Relaxed structures from a DFT study of the reaction Hf(NMe2)4 → Hf(NMe2)3* + NMe2* (dissociative adsorption) on bare TiN(100)

They can include metastable forms and reference structures, such as a clean host or a free molecule. Learned potentials proposed many of the starting structures, and made any amorphous part.

A slab (C8H24HfN56Ti52), relaxed in r2SCAN+rVV10 with the first 52 atoms held:
141
Lattice="10.77 0 0 0 10.77 0 0 0 25" pbc="T T F"
N 0 0 6
Ti 2.071 0.414 6
N 4.142 0.828 6
Ti 6.213 1.243 6
N 8.285 1.657 6
Ti 10.356 2.071 6
N 1.657 2.485 6
Ti 3.728 2.9 6
N 5.799 3.314 6
Ti 7.87 3.728 6
N 9.941 4.142 6
Ti 1.243 4.557 6
N 3.314 4.971 6
Ti 5.385 5.385 6
N 7.456 5.799 6
Ti 9.527 6.213 6
N 0.828 6.628 6
Ti 2.9 7.042 6
N 4.971 7.456 6
Ti 7.042 7.87 6
N 9.113 8.285 6
Ti 0.414 8.699 6
N 2.485 9.113 6
Ti 4.557 9.527 6
N 6.628 9.941 6
Ti 8.699 10.356 6
Ti 0 0 8.112
N 2.071 0.414 8.112
Ti 4.142 0.828 8.112
N 6.213 1.243 8.112
Ti 8.285 1.657 8.112
N 10.356 2.071 8.112
Ti 1.657 2.485 8.112
N 3.728 2.9 8.112
Ti 5.799 3.314 8.112
N 7.87 3.728 8.112
Ti 9.941 4.142 8.112
N 1.243 4.557 8.112
Ti 3.314 4.971 8.112
N 5.385 5.385 8.112
Ti 7.456 5.799 8.112
N 9.527 6.213 8.112
Ti 0.828 6.628 8.112
N 2.9 7.042 8.112
Ti 4.971 7.456 8.112
N 7.042 7.87 8.112
Ti 9.113 8.285 8.112
N 0.414 8.699 8.112
Ti 2.485 9.113 8.112
N 4.557 9.527 8.112
Ti 6.628 9.941 8.112
N 8.699 10.356 8.112
Ti 2.074 0.412 10.217
N 4.143 0.832 10.234
Ti 6.213 1.254 10.219
N 8.282 1.663 10.231
Ti 10.35 2.102 10.226
N 1.656 2.491 10.231
Ti 3.723 2.904 10.223
N 5.803 3.32 10.241
N 9.94 4.143 10.239
N 3.313 4.972 10.243
Ti 5.412 5.389 10.236
Ti 2.875 7.033 10.234
N 4.968 7.454 10.237
Ti 7.056 7.845 10.218
N 9.117 8.271 10.247
Ti 0.415 8.662 10.215
N 2.485 9.11 10.232
Ti 4.558 9.53 10.216
N 6.628 9.94 10.231
Ti 8.697 10.351 10.221
N -0.001 10.769 10.229
Ti 7.884 3.761 10.255
Ti 1.214 4.58 10.253
N 7.463 5.802 10.266
N 0.822 6.623 10.264
Ti 9.532 6.185 10.372
Ti 0.007 0.003 12.206
Ti 4.148 0.828 12.23
Ti 8.267 1.621 12.224
Ti 1.686 2.466 12.223
Ti 5.793 3.31 12.231
Ti 3.323 4.969 12.23
Ti 4.953 7.468 12.22
Ti 9.103 8.341 12.235
Ti 2.493 9.132 12.221
Ti 6.615 9.944 12.218
N 10.366 2.026 12.322
Ti 9.958 4.046 12.325
N 7.031 7.892 12.327
N 0.415 8.717 12.323
N 2.074 0.411 12.394
N 6.208 1.242 12.391
N 3.732 2.9 12.395
N 7.856 3.706 12.383
N 1.265 4.543 12.383
N 5.369 5.391 12.391
Ti 7.41 5.832 12.398
Ti 0.863 6.667 12.394
N 2.911 7.057 12.388
N 4.557 9.533 12.389
N 8.698 10.349 12.408
N 9.53 6.2 12.56
H 9.221 1.709 14.618
H 0.657 2.065 14.668
H 1.386 3.684 14.689
N 10.041 3.651 14.675
N 7.482 6.096 14.659
N 0.719 6.89 14.656
H 8.024 3.016 14.763
Hf 9.64 5.71 14.788
H 6.23 7.811 14.847
H 7.948 8.165 14.848
H 10.431 8.725 14.843
H 1.41 8.896 14.839
H 6.595 4.189 14.915
H 2.15 5.347 14.901
C 9.011 2.692 15.078
C 0.562 3.086 15.071
H 2.747 6.964 15.238
C 7.205 7.429 15.189
C 0.587 8.247 15.181
H 5.543 5.543 15.283
C 1.875 6.304 15.343
C 6.578 5.183 15.362
H 9 2.528 16.164
H 0.664 3.009 16.162
H 7.2 7.423 16.285
H 0.604 8.247 16.277
H 6.836 5.095 16.428
H 1.678 6.153 16.415
N 9.625 5.85 16.883
H 9.277 7.937 16.981
H 9.978 3.822 17.337
C 9.428 7.075 17.632
C 9.813 4.775 17.833
H 8.551 7.009 18.297
H 10.293 7.3 18.278
H 8.939 4.657 18.496
H 10.68 4.96 18.49

A slab (C8H24HfN56Ti52), relaxed in r2SCAN+rVV10 with the first 52 atoms held:
141
Lattice="10.77 0 0 0 10.77 0 0 0 25" pbc="T T F"
N 0 0 6
Ti 2.071 0.414 6
N 4.142 0.828 6
Ti 6.213 1.243 6
N 8.285 1.657 6
Ti 10.356 2.071 6
N 1.657 2.485 6
Ti 3.728 2.9 6
N 5.799 3.314 6
Ti 7.87 3.728 6
N 9.941 4.142 6
Ti 1.243 4.557 6
N 3.314 4.971 6
Ti 5.385 5.385 6
N 7.456 5.799 6
Ti 9.527 6.213 6
N 0.828 6.628 6
Ti 2.9 7.042 6
N 4.971 7.456 6
Ti 7.042 7.87 6
N 9.113 8.285 6
Ti 0.414 8.699 6
N 2.485 9.113 6
Ti 4.557 9.527 6
N 6.628 9.941 6
Ti 8.699 10.356 6
Ti 0 0 8.112
N 2.071 0.414 8.112
Ti 4.142 0.828 8.112
N 6.213 1.243 8.112
Ti 8.285 1.657 8.112
N 10.356 2.071 8.112
Ti 1.657 2.485 8.112
N 3.728 2.9 8.112
Ti 5.799 3.314 8.112
N 7.87 3.728 8.112
Ti 9.941 4.142 8.112
N 1.243 4.557 8.112
Ti 3.314 4.971 8.112
N 5.385 5.385 8.112
Ti 7.456 5.799 8.112
N 9.527 6.213 8.112
Ti 0.828 6.628 8.112
N 2.9 7.042 8.112
Ti 4.971 7.456 8.112
N 7.042 7.87 8.112
Ti 9.113 8.285 8.112
N 0.414 8.699 8.112
Ti 2.485 9.113 8.112
N 4.557 9.527 8.112
Ti 6.628 9.941 8.112
N 8.699 10.356 8.112
N 0.001 0.004 10.234
Ti 2.071 0.425 10.219
N 4.14 0.834 10.229
Ti 6.206 1.272 10.223
N 8.284 1.662 10.233
Ti 10.351 2.076 10.221
N 1.661 2.492 10.24
N 5.798 3.314 10.24
N 9.94 4.143 10.243
Ti 1.27 4.562 10.237
Ti 9.502 6.204 10.235
N 0.826 6.626 10.238
Ti 2.915 7.017 10.219
N 4.975 7.443 10.246
Ti 7.042 7.834 10.214
N 9.112 8.281 10.231
Ti 0.415 8.702 10.217
N 2.485 9.111 10.232
Ti 4.554 9.523 10.222
N 6.627 9.94 10.228
Ti 8.702 10.352 10.216
Ti 3.743 2.933 10.254
Ti 7.841 3.75 10.254
N 3.321 4.974 10.269
N 7.449 5.793 10.266
Ti 5.39 5.357 10.385
Ti 0.005 0.001 12.229
Ti 4.125 0.793 12.224
Ti 8.314 1.638 12.223
Ti 1.652 2.484 12.229
Ti 9.948 4.14 12.229
Ti 0.812 6.638 12.22
Ti 4.958 7.514 12.236
Ti 9.12 8.303 12.219
Ti 2.471 9.116 12.218
Ti 6.635 9.946 12.205
N 6.226 1.196 12.319
Ti 5.814 3.211 12.332
N 2.887 7.065 12.334
N 7.042 7.887 12.316
N 2.065 0.415 12.39
N 10.36 2.071 12.394
N 3.712 2.879 12.376
N 7.892 3.712 12.39
N 1.229 4.563 12.383
Ti 3.283 5.008 12.402
Ti 7.48 5.833 12.394
N 9.538 6.228 12.383
N 0.414 8.705 12.389
N 4.555 9.522 12.406
N 8.702 10.353 12.393
N 5.39 5.374 12.573
H 4.996 0.895 14.536
N 5.834 2.83 14.62
N 3.361 5.306 14.718
N 7.362 6.086 14.712
H 7.27 1.292 14.784
H 3.812 2.21 14.76
H 7.94 2.932 14.783
Hf 5.509 4.907 14.798
H 6.354 7.953 14.785
H 8.107 8.081 14.759
H 8.828 4.562 14.861
H 2.359 7.184 14.896
H 4.106 7.297 14.853
C 4.81 1.87 15.027
H 1.299 4.939 14.983
C 7.109 2.325 15.134
H 2.307 3.5 15.059
H 9.434 6.193 15.101
C 7.269 7.478 15.149
C 3.276 6.675 15.227
C 2.267 4.557 15.336
C 8.585 5.528 15.306
H 4.848 1.672 16.105
H 7.121 2.312 16.232
H 7.294 7.575 16.239
H 3.319 6.691 16.324
H 2.28 4.632 16.429
H 8.508 5.393 16.392
H 4.038 3.478 16.877
N 5.576 4.936 16.898
H 7.061 6.305 17.509
C 4.648 4.048 17.576
C 6.308 5.643 17.923
H 5.179 3.323 18.216
H 3.956 4.601 18.234
H 6.823 4.944 18.603
H 5.64 6.253 18.553

A slab (C8H24HfN56Ti52), relaxed in r2SCAN+rVV10 with the first 52 atoms held:
141
Lattice="10.77 0 0 0 10.77 0 0 0 25" pbc="T T F"
N 0 0 6
Ti 2.071 0.414 6
N 4.142 0.828 6
Ti 6.213 1.243 6
N 8.285 1.657 6
Ti 10.356 2.071 6
N 1.657 2.485 6
Ti 3.728 2.9 6
N 5.799 3.314 6
Ti 7.87 3.728 6
N 9.941 4.142 6
Ti 1.243 4.557 6
N 3.314 4.971 6
Ti 5.385 5.385 6
N 7.456 5.799 6
Ti 9.527 6.213 6
N 0.828 6.628 6
Ti 2.9 7.042 6
N 4.971 7.456 6
Ti 7.042 7.87 6
N 9.113 8.285 6
Ti 0.414 8.699 6
N 2.485 9.113 6
Ti 4.557 9.527 6
N 6.628 9.941 6
Ti 8.699 10.356 6
Ti 0 0 8.112
N 2.071 0.414 8.112
Ti 4.142 0.828 8.112
N 6.213 1.243 8.112
Ti 8.285 1.657 8.112
N 10.356 2.071 8.112
Ti 1.657 2.485 8.112
N 3.728 2.9 8.112
Ti 5.799 3.314 8.112
N 7.87 3.728 8.112
Ti 9.941 4.142 8.112
N 1.243 4.557 8.112
Ti 3.314 4.971 8.112
N 5.385 5.385 8.112
Ti 7.456 5.799 8.112
N 9.527 6.213 8.112
Ti 0.828 6.628 8.112
N 2.9 7.042 8.112
Ti 4.971 7.456 8.112
N 7.042 7.87 8.112
Ti 9.113 8.285 8.112
N 0.414 8.699 8.112
Ti 2.485 9.113 8.112
N 4.557 9.527 8.112
Ti 6.628 9.941 8.112
N 8.699 10.356 8.112
Ti 2.066 0.438 10.233
N 4.139 0.828 10.236
Ti 6.206 1.236 10.219
N 8.289 1.655 10.233
Ti 10.383 2.088 10.23
Ti 3.697 2.895 10.229
N 5.795 3.312 10.235
Ti 7.878 3.726 10.216
Ti 5.377 5.386 10.216
N 7.46 5.801 10.235
Ti 9.558 6.218 10.229
Ti 2.872 7.025 10.23
N 4.967 7.458 10.233
Ti 7.049 7.876 10.219
N 9.117 8.285 10.236
Ti 0.419 8.674 10.233
N 2.484 9.115 10.24
Ti 4.555 9.528 10.223
N 6.627 9.942 10.235
Ti 8.7 10.356 10.223
N 0.001 10.768 10.24
N 1.656 2.49 10.257
N 9.946 4.147 10.251
N 3.309 4.966 10.251
N 0.83 6.623 10.257
Ti 1.242 4.556 10.383
Ti 4.158 0.825 12.238
Ti 8.275 1.638 12.22
Ti 5.817 3.302 12.22
Ti 9.858 4.134 12.25
Ti 3.397 4.979 12.25
Ti 7.438 5.81 12.22
Ti 4.98 7.475 12.219
Ti 9.098 8.288 12.238
Ti 2.496 9.124 12.232
Ti 6.628 9.941 12.233
Ti 10.759 10.759 12.231
N 2.077 0.392 12.358
N 6.216 1.241 12.391
N 10.336 2.065 12.368
Ti 1.67 2.418 12.394
N 3.751 2.9 12.352
N 7.86 3.728 12.37
N 5.395 5.385 12.369
N 9.505 6.213 12.352
Ti 0.815 6.693 12.394
N 2.919 7.047 12.368
N 7.04 7.872 12.391
N 0.408 8.72 12.358
N 4.562 9.526 12.389
N 8.694 10.357 12.389
N 1.243 4.556 12.58
H 3.311 0.878 14.647
N 1.738 2.312 14.623
H 8.982 2.985 14.648
H 4.269 6.115 14.645
N 0.746 6.798 14.623
H 9.944 8.234 14.647
Hf 1.241 4.555 14.715
H 10.529 1.587 14.814
H 2.726 7.52 14.816
H 1.013 0.33 14.855
H 3.825 2.582 14.857
H 9.429 6.53 14.857
H 1.474 8.779 14.857
C 3.046 1.86 15.093
C 10.209 7.251 15.093
C 0.764 1.363 15.16
C 1.722 7.745 15.161
C 9.031 3.495 15.614
H 5.08 4.915 15.646
C 4.221 5.607 15.611
H 8.17 4.184 15.651
N 10.279 4.195 15.772
N 2.971 4.911 15.777
H 3.041 1.691 16.178
H 10.213 7.42 16.178
H 0.758 1.374 16.261
H 1.727 7.734 16.262
H 8.878 2.739 16.403
H 4.38 6.364 16.398
C 2.924 4.297 17.092
C 10.33 4.812 17.087
H 2.035 3.665 17.21
H 0.449 5.444 17.202
H 3.796 3.651 17.269
H 9.459 5.458 17.265
H 10.352 4.058 17.891
H 2.904 5.052 17.895

A slab (C8H24HfN56Ti52), relaxed in r2SCAN+rVV10 with the first 52 atoms held:
141
Lattice="10.77 0 0 0 10.77 0 0 0 25" pbc="T T F"
N 0 0 6
Ti 2.071 0.414 6
N 4.142 0.828 6
Ti 6.214 1.243 6
N 8.285 1.657 6
Ti 10.356 2.071 6
N 1.657 2.485 6
Ti 3.728 2.9 6
N 5.799 3.314 6
Ti 7.87 3.728 6
N 9.942 4.142 6
Ti 1.243 4.557 6
N 3.314 4.971 6
Ti 5.385 5.385 6
N 7.456 5.799 6
Ti 9.527 6.214 6
N 0.828 6.628 6
Ti 2.9 7.042 6
N 4.971 7.456 6
Ti 7.042 7.87 6
N 9.113 8.285 6
Ti 0.414 8.699 6
N 2.485 9.113 6
Ti 4.557 9.527 6
N 6.628 9.942 6
Ti 8.699 10.356 6
Ti 0 0 8.112
N 2.071 0.414 8.112
Ti 4.142 0.828 8.112
N 6.214 1.243 8.112
Ti 8.285 1.657 8.112
N 10.356 2.071 8.112
Ti 1.657 2.485 8.112
N 3.728 2.9 8.112
Ti 5.799 3.314 8.112
N 7.87 3.728 8.112
Ti 9.942 4.142 8.112
N 1.243 4.557 8.112
Ti 3.314 4.971 8.112
N 5.385 5.385 8.112
Ti 7.456 5.799 8.112
N 9.527 6.214 8.112
Ti 0.828 6.628 8.112
N 2.9 7.042 8.112
Ti 4.971 7.456 8.112
N 7.042 7.87 8.112
Ti 9.113 8.285 8.112
N 0.414 8.699 8.112
Ti 2.485 9.113 8.112
N 4.557 9.527 8.112
Ti 6.628 9.942 8.112
N 8.699 10.356 8.112
N 0.001 0.003 10.234
Ti 2.071 0.426 10.219
N 4.14 0.835 10.231
Ti 6.208 1.272 10.226
N 8.284 1.664 10.231
Ti 10.35 2.075 10.223
N 1.66 2.492 10.24
N 5.798 3.314 10.239
N 9.941 4.143 10.242
Ti 1.271 4.561 10.235
Ti 9.502 6.205 10.234
N 0.825 6.625 10.236
Ti 2.913 7.017 10.219
N 4.974 7.443 10.246
Ti 7.043 7.833 10.214
N 9.113 8.282 10.232
Ti 0.417 8.7 10.215
N 2.487 9.111 10.231
Ti 4.556 9.524 10.221
N 6.628 9.939 10.229
Ti 8.702 10.355 10.216
Ti 3.742 2.933 10.257
Ti 7.841 3.752 10.253
N 3.322 4.973 10.265
N 7.449 5.794 10.265
Ti 5.39 5.356 10.373
Ti 4.126 0.792 12.224
Ti 8.314 1.64 12.224
Ti 1.651 2.48 12.231
Ti 9.951 4.142 12.229
Ti 0.81 6.641 12.221
Ti 4.963 7.514 12.234
Ti 9.122 8.303 12.22
Ti 2.473 9.116 12.217
Ti 6.636 9.945 12.206
Ti 0.005 10.768 12.23
N 6.225 1.197 12.322
Ti 5.816 3.217 12.326
N 2.89 7.063 12.327
N 7.043 7.889 12.323
N 2.066 0.414 12.391
N 10.36 2.072 12.395
N 3.714 2.877 12.384
N 7.893 3.715 12.383
N 1.226 4.562 12.39
Ti 3.265 5.004 12.396
Ti 7.489 5.838 12.396
N 9.538 6.228 12.389
N 0.416 8.705 12.389
N 4.557 9.521 12.407
N 8.703 10.353 12.393
N 5.385 5.372 12.56
H 7.382 1.326 14.624
H 5.206 0.833 14.663
H 3.924 2.062 14.708
N 5.898 2.823 14.675
H 8.007 2.986 14.741
N 3.314 5.258 14.658
N 7.321 6.059 14.656
Hf 5.476 4.878 14.789
H 1.918 6.854 14.841
H 3.601 7.358 14.846
H 6.112 7.801 14.844
H 7.837 8.119 14.845
H 2.568 3.289 14.899
H 8.857 4.622 14.917
C 4.916 1.814 15.076
C 7.215 2.321 15.073
H 1.41 4.563 15.244
C 2.925 6.564 15.184
C 7.076 7.399 15.185
C 2.466 4.279 15.345
H 9.328 6.274 15.276
C 8.503 5.554 15.36
H 4.865 1.696 16.167
H 7.297 2.188 16.159
H 2.909 6.557 16.28
H 7.083 7.395 16.281
H 2.708 4.21 16.416
H 8.299 5.381 16.427
N 5.441 5.015 16.883
H 4.961 7.077 16.98
H 5.904 3.009 17.339
C 5.156 6.224 17.631
C 5.69 3.954 17.834
H 4.274 6.1 18.282
H 5.995 6.5 18.291
H 4.824 3.79 18.497
H 6.546 4.185 18.49

A slab (C8H24HfN56Ti52), relaxed in r2SCAN+rVV10 with the first 52 atoms held:
141
Lattice="10.77 0 0 0 10.77 0 0 0 25" pbc="T T F"
N 0 0 6
Ti 2.071 0.414 6
N 4.142 0.828 6
Ti 6.213 1.243 6
N 8.285 1.657 6
Ti 10.356 2.071 6
N 1.657 2.485 6
Ti 3.728 2.9 6
N 5.799 3.314 6
Ti 7.87 3.728 6
N 9.941 4.142 6
Ti 1.243 4.557 6
N 3.314 4.971 6
Ti 5.385 5.385 6
N 7.456 5.799 6
Ti 9.527 6.213 6
N 0.828 6.628 6
Ti 2.9 7.042 6
N 4.971 7.456 6
Ti 7.042 7.87 6
N 9.113 8.285 6
Ti 0.414 8.699 6
N 2.485 9.113 6
Ti 4.557 9.527 6
N 6.628 9.941 6
Ti 8.699 10.356 6
Ti 0 0 8.112
N 2.071 0.414 8.112
Ti 4.142 0.828 8.112
N 6.213 1.243 8.112
Ti 8.285 1.657 8.112
N 10.356 2.071 8.112
Ti 1.657 2.485 8.112
N 3.728 2.9 8.112
Ti 5.799 3.314 8.112
N 7.87 3.728 8.112
Ti 9.941 4.142 8.112
N 1.243 4.557 8.112
Ti 3.314 4.971 8.112
N 5.385 5.385 8.112
Ti 7.456 5.799 8.112
N 9.527 6.213 8.112
Ti 0.828 6.628 8.112
N 2.9 7.042 8.112
Ti 4.971 7.456 8.112
N 7.042 7.87 8.112
Ti 9.113 8.285 8.112
N 0.414 8.699 8.112
Ti 2.485 9.113 8.112
N 4.557 9.527 8.112
Ti 6.628 9.941 8.112
N 8.699 10.356 8.112
Ti 2.071 0.408 10.216
N 4.148 0.831 10.234
N 8.284 1.657 10.247
Ti 10.33 2.078 10.224
N 1.655 2.491 10.238
Ti 3.752 2.902 10.229
N 5.796 3.317 10.238
Ti 1.231 4.592 10.219
N 3.311 4.974 10.229
Ti 5.39 5.37 10.228
Ti 9.551 6.204 10.216
Ti 2.87 7.045 10.212
N 4.968 7.457 10.237
Ti 7.051 7.867 10.218
N 9.117 8.287 10.237
Ti 0.427 8.665 10.216
N 2.489 9.116 10.232
Ti 4.56 9.536 10.222
N 6.63 9.947 10.237
Ti 8.699 10.38 10.235
N 0.004 10.764 10.234
Ti 6.232 1.269 10.26
N 9.933 4.14 10.257
N 7.462 5.794 10.258
N 0.828 6.629 10.258
Ti 7.851 3.71 10.386
Ti 0.033 0 12.217
Ti 4.13 0.809 12.228
Ti 1.669 2.472 12.215
Ti 3.286 4.998 12.216
Ti 4.969 7.465 12.219
Ti 9.129 8.297 12.226
Ti 2.496 9.112 12.228
Ti 6.619 9.92 12.229
Ti 8.34 1.554 12.338
Ti 5.679 3.326 12.329
Ti 10.02 4.17 12.252
Ti 7.447 5.889 12.252
N 2.919 7.056 12.337
N 2.075 0.414 12.394
N 6.209 1.233 12.402
N 10.376 2.072 12.368
N 3.686 2.9 12.36
N 1.244 4.558 12.362
N 5.37 5.407 12.361
N 9.526 6.218 12.369
N 7.045 7.877 12.4
N 0.423 8.71 12.358
N 4.558 9.527 12.395
N 8.721 10.325 12.374
N 7.851 3.72 12.527
Ti 0.826 6.66 12.55
N 0.971 6.671 14.528
Hf 7.631 3.45 14.559
H 5.198 1.275 14.746
N 8.445 1.501 14.748
N 5.524 3.36 14.677
H 1.71 8.623 14.714
H 6.809 0.169 14.812
H 3.742 2.267 14.942
H 3.845 4.638 14.858
H 10.755 4.868 14.931
H 5.414 5.461 14.934
H 8.79 6.665 14.905
H 10.416 0.737 14.978
H 10.302 2.493 15.026
H 8.392 10.184 15.043
C 4.81 2.192 15.19
C 4.883 4.554 15.226
C 1.778 7.646 15.212
C 7.791 0.305 15.269
C 9.788 1.574 15.326
H 1.71 4.836 15.331
C 0.809 5.479 15.317
H 2.849 7.369 15.256
N 8.166 4.914 15.856
C 8.463 6.327 15.891
H 7.584 6.915 16.196
H 1.439 7.797 16.25
H 4.891 2.111 16.285
H 4.825 4.508 16.322
H 7.657 0.352 16.361
H 9.757 1.525 16.423
H 0.572 5.716 16.366
H 9.273 6.555 16.598
H 7.674 3.294 17.131
C 7.976 4.357 17.184
H 7.187 4.878 17.747
H 8.897 4.384 17.784

A slab (C8H24HfN56Ti52), relaxed in r2SCAN+rVV10 with the first 52 atoms held:
141
Lattice="10.77 0 0 0 10.77 0 0 0 25" pbc="T T F"
N 0 0 6
Ti 2.071 0.414 6
N 4.142 0.828 6
Ti 6.213 1.243 6
N 8.285 1.657 6
Ti 10.356 2.071 6
N 1.657 2.485 6
Ti 3.728 2.9 6
N 5.799 3.314 6
Ti 7.87 3.728 6
N 9.941 4.142 6
Ti 1.243 4.557 6
N 3.314 4.971 6
Ti 5.385 5.385 6
N 7.456 5.799 6
Ti 9.527 6.213 6
N 0.828 6.628 6
Ti 2.9 7.042 6
N 4.971 7.456 6
Ti 7.042 7.87 6
N 9.113 8.285 6
Ti 0.414 8.699 6
N 2.485 9.113 6
Ti 4.557 9.527 6
N 6.628 9.941 6
Ti 8.699 10.356 6
Ti 0 0 8.112
N 2.071 0.414 8.112
Ti 4.142 0.828 8.112
N 6.213 1.243 8.112
Ti 8.285 1.657 8.112
N 10.356 2.071 8.112
Ti 1.657 2.485 8.112
N 3.728 2.9 8.112
Ti 5.799 3.314 8.112
N 7.87 3.728 8.112
Ti 9.941 4.142 8.112
N 1.243 4.557 8.112
Ti 3.314 4.971 8.112
N 5.385 5.385 8.112
Ti 7.456 5.799 8.112
N 9.527 6.213 8.112
Ti 0.828 6.628 8.112
N 2.9 7.042 8.112
Ti 4.971 7.456 8.112
N 7.042 7.87 8.112
Ti 9.113 8.285 8.112
N 0.414 8.699 8.112
Ti 2.485 9.113 8.112
N 4.557 9.527 8.112
Ti 6.628 9.941 8.112
N 8.699 10.356 8.112
Ti 2.071 0.41 10.217
N 4.147 0.831 10.235
N 8.284 1.657 10.246
Ti 10.331 2.078 10.223
N 1.656 2.492 10.239
Ti 3.752 2.903 10.23
N 5.796 3.316 10.239
Ti 1.233 4.593 10.22
N 3.312 4.974 10.229
Ti 5.39 5.37 10.228
Ti 9.552 6.204 10.216
Ti 2.87 7.045 10.211
N 4.968 7.457 10.238
Ti 7.051 7.866 10.218
N 9.117 8.287 10.236
Ti 0.427 8.664 10.217
N 2.489 9.116 10.232
Ti 4.559 9.536 10.222
N 6.63 9.946 10.236
Ti 8.699 10.38 10.234
N 0.005 10.764 10.234
Ti 6.231 1.269 10.258
N 9.933 4.14 10.258
N 7.463 5.794 10.258
N 0.827 6.629 10.259
Ti 7.851 3.71 10.385
Ti 0.033 0.001 12.216
Ti 4.13 0.81 12.228
Ti 1.668 2.472 12.217
Ti 3.286 4.998 12.217
Ti 4.969 7.466 12.22
Ti 9.129 8.297 12.224
Ti 2.496 9.112 12.228
Ti 6.619 9.92 12.228
Ti 8.338 1.554 12.337
Ti 5.684 3.329 12.333
Ti 10.018 4.17 12.253
Ti 7.448 5.888 12.253
N 2.92 7.056 12.335
N 2.075 0.414 12.394
N 6.209 1.232 12.399
N 10.376 2.071 12.368
N 3.688 2.901 12.363
N 1.243 4.559 12.365
N 5.371 5.408 12.36
N 9.526 6.219 12.366
N 7.045 7.878 12.4
N 0.423 8.709 12.357
N 4.558 9.528 12.394
N 8.721 10.325 12.373
N 7.853 3.719 12.52
Ti 0.829 6.658 12.555
N 0.983 6.686 14.531
Hf 7.658 3.459 14.557
H 5.215 1.295 14.747
N 5.548 3.378 14.669
H 1.669 8.659 14.688
H 6.809 0.145 14.801
N 8.431 1.494 14.752
H 3.88 4.666 14.866
H 0.111 4.824 14.927
H 5.453 5.48 14.928
H 8.854 6.665 14.924
H 10.425 0.769 14.951
H 3.766 2.294 14.963
H 8.399 10.174 15.035
H 10.267 2.517 15.065
C 4.837 2.215 15.196
C 4.92 4.576 15.225
C 1.757 7.694 15.205
C 7.788 0.288 15.263
C 9.774 1.574 15.331
C 0.863 5.503 15.341
H 2.834 7.442 15.264
H 1.809 4.933 15.42
N 8.184 4.924 15.859
C 8.489 6.335 15.899
H 7.603 6.931 16.17
H 1.404 7.857 16.237
H 4.933 2.135 16.29
H 4.873 4.53 16.322
H 7.649 0.329 16.354
H 9.745 1.484 16.426
H 0.553 5.745 16.37
H 9.273 6.561 16.635
H 7.649 3.304 17.116
C 7.959 4.365 17.18
H 7.16 4.89 17.726
H 8.865 4.381 17.804

A slab (C8H24HfN56Ti52), relaxed in r2SCAN+rVV10 with the first 52 atoms held:
141
Lattice="10.77 0 0 0 10.77 0 0 0 25" pbc="T T F"
N 0 0 6
Ti 2.071 0.414 6
N 4.142 0.828 6
Ti 6.213 1.243 6
N 8.285 1.657 6
Ti 10.356 2.071 6
N 1.657 2.485 6
Ti 3.728 2.9 6
N 5.799 3.314 6
Ti 7.87 3.728 6
N 9.941 4.142 6
Ti 1.243 4.557 6
N 3.314 4.971 6
Ti 5.385 5.385 6
N 7.456 5.799 6
Ti 9.527 6.213 6
N 0.828 6.628 6
Ti 2.9 7.042 6
N 4.971 7.456 6
Ti 7.042 7.87 6
N 9.113 8.285 6
Ti 0.414 8.699 6
N 2.485 9.113 6
Ti 4.557 9.527 6
N 6.628 9.941 6
Ti 8.699 10.356 6
Ti 0 0 8.112
N 2.071 0.414 8.112
Ti 4.142 0.828 8.112
N 6.213 1.243 8.112
Ti 8.285 1.657 8.112
N 10.356 2.071 8.112
Ti 1.657 2.485 8.112
N 3.728 2.9 8.112
Ti 5.799 3.314 8.112
N 7.87 3.728 8.112
Ti 9.941 4.142 8.112
N 1.243 4.557 8.112
Ti 3.314 4.971 8.112
N 5.385 5.385 8.112
Ti 7.456 5.799 8.112
N 9.527 6.213 8.112
Ti 0.828 6.628 8.112
N 2.9 7.042 8.112
Ti 4.971 7.456 8.112
N 7.042 7.87 8.112
Ti 9.113 8.285 8.112
N 0.414 8.699 8.112
Ti 2.485 9.113 8.112
N 4.557 9.527 8.112
Ti 6.628 9.941 8.112
N 8.699 10.356 8.112
Ti 2.04 0.408 10.219
N 4.142 0.828 10.234
Ti 6.241 1.248 10.229
N 8.287 1.661 10.248
Ti 3.721 2.902 10.216
N 5.798 3.319 10.231
Ti 7.883 3.718 10.231
Ti 1.232 4.578 10.215
N 3.312 4.974 10.235
Ti 5.383 5.396 10.215
N 7.466 5.804 10.239
Ti 9.566 6.223 10.224
Ti 2.862 7.036 10.225
N 4.965 7.458 10.235
Ti 7.05 7.878 10.222
N 9.115 8.292 10.239
Ti 0.417 8.69 10.233
N 2.486 9.113 10.231
Ti 4.555 9.523 10.217
N 6.634 9.944 10.235
N 0 10.76 10.24
N 1.649 2.487 10.258
N 9.945 4.137 10.263
N 0.829 6.629 10.26
Ti 8.721 10.381 10.253
Ti 10.346 2.055 10.384
Ti 4.155 0.822 12.217
Ti 5.772 3.34 12.218
Ti 3.314 4.989 12.225
Ti 7.437 5.805 12.222
Ti 4.985 7.46 12.225
Ti 9.111 8.272 12.23
Ti 2.505 9.112 12.22
Ti 6.617 9.925 12.225
N 2.095 0.417 12.347
Ti 8.171 1.674 12.337
Ti 1.742 2.505 12.252
Ti 9.953 4.216 12.264
N 1.261 4.552 12.342
N 0.427 8.687 12.322
Ti 0.036 10.712 12.34
N 6.179 1.246 12.368
N 3.731 2.91 12.397
N 7.856 3.753 12.366
N 5.385 5.397 12.391
N 9.531 6.217 12.385
N 2.909 7.046 12.37
N 7.042 7.873 12.396
N 4.559 9.528 12.392
N 8.685 10.352 12.385
N 10.353 2.06 12.505
Ti 0.852 6.643 12.607
Hf 10.2 1.848 14.573
N 0.877 6.606 14.589
N 0.133 10.622 14.607
N 8.094 1.74 14.742
H 9.051 9.614 14.74
H 9.643 6.043 14.845
H 2.84 7.315 14.829
H 1.918 9.508 14.831
H 7.331 10.549 14.813
H 2.133 0.5 14.869
H 10.491 8.588 14.923
H 6.854 3.467 14.955
H 6.128 1.05 15.065
H 8.568 3.787 15.093
H 2.274 3.648 15.188
C 10.052 9.564 15.165
C 1.474 10.457 15.171
C 7.165 0.755 15.274
C 7.793 3.042 15.343
C 10.568 6.114 15.42
C 2.024 6.897 15.419
H 0.014 5.117 15.837
H 2.408 5.999 15.928
N 0.625 2.664 15.999
C 1.925 3.261 16.15
H 1.77 7.616 16.218
H 10.384 6.786 16.276
H 9.972 9.642 16.261
H 1.437 10.416 16.269
H 7.274 0.638 16.363
H 7.713 2.975 16.437
H 2.666 2.533 16.518
H 1.911 4.097 16.864
H 9.865 1.728 17.122
C 0.038 2.288 17.27
H 0.698 1.631 17.857
H 10.554 3.159 17.894
